Relaxed crystal structures

SrInAs (Pnma), relaxed in r2SCAN+rVV10:
{"group": "Pnma", "cell": {"a": 7.636, "b": 4.829, "c": 9.417}, "sites": [["Sr", "4c", 0.134, 0.25, 0.1635], ["In", "4c", 0.4894, 0.25, 0.9233], ["As", "4c", 0.1481, 0.25, 0.8291]]}

SrInAs (P4/nmm), relaxed in r2SCAN+rVV10:
{"group": "P4/nmm", "origin": 2, "cell": {"a": 4.406, "c": 9.314}, "sites": [["In", "2c", 0.25, 0.25, 0.0568], ["As", "2c", 0.25, 0.25, 0.33], ["Sr", "2c", 0.25, 0.25, 0.6656]]}

Rh2InAs (P21/c), relaxed in r2SCAN+rVV10:
{"group": "P2_1/c", "cell": {"a": 7.407, "b": 6.336, "c": 5.716, "beta": 89.97}, "sites": [["Rh", "4e", 0.0888, 0.2107, 0.4893], ["Rh", "4e", 0.3218, 0.7144, 0.0099], ["In", "4e", 0.3884, 0.1093, 0.2122], ["As", "4e", 0.1249, 0.5562, 0.2988]]}

Rh2InAs (P21), relaxed in r2SCAN+rVV10:
{"group": "P2_1", "cell": {"a": 5.104, "b": 5.027, "c": 5.036, "beta": 84.09}, "sites": [["Rh", "2a", 0.1345, 0.14, 0.9035], ["Rh", "2a", 0.3889, 0.8978, 0.346], ["In", "2a", 0.8406, 0.8791, 0.5788], ["As", "2a", 0.6821, 0.2005, 0.0856]]}

In2AlAs3 (I-4m2), relaxed in r2SCAN+rVV10:
{"group": "I-4m2", "cell": {"a": 4.196, "c": 17.837}, "sites": [["In", "4e", 0, 0, 0.3374], ["Al", "2a", 0, 0, 0], ["As", "2c", 0, 0.5, 0.25], ["As", "4f", 0, 0.5, 0.5742]]}

In2AlAs3 (Imm2), relaxed in r2SCAN+rVV10:
{"group": "Imm2", "cell": {"a": 4.193, "b": 12.585, "c": 5.942}, "sites": [["Al", "2a", 0, 0, 0], ["In", "4d", 0, 0.3358, 0.0004], ["As", "2b", 0, 0.5, 0.2759], ["As", "4d", 0, 0.159, 0.2366]]}

BaInAs (Pnma), relaxed in r2SCAN+rVV10:
{"group": "Pnma", "cell": {"a": 7.855, "b": 5.062, "c": 9.541}, "sites": [["Ba", "4c", 0.1338, 0.25, 0.1631], ["In", "4c", 0.4924, 0.25, 0.9243], ["As", "4c", 0.1558, 0.25, 0.8237]]}

BaInAs (P4/nmm), relaxed in r2SCAN+rVV10:
{"group": "P4/nmm", "origin": 2, "cell": {"a": 4.647, "c": 9.577}, "sites": [["In", "2c", 0.25, 0.25, 0.0566], ["As", "2c", 0.25, 0.25, 0.3225], ["Ba", "2c", 0.25, 0.25, 0.6686]]}

In2GaAs3 (I-4m2), relaxed in r2SCAN+rVV10:
{"group": "I-4m2", "cell": {"a": 4.19, "c": 17.892}, "sites": [["In", "4e", 0, 0, 0.3373], ["Ga", "2a", 0, 0, 0], ["As", "2c", 0, 0.5, 0.25], ["As", "4f", 0, 0.5, 0.5748]]}
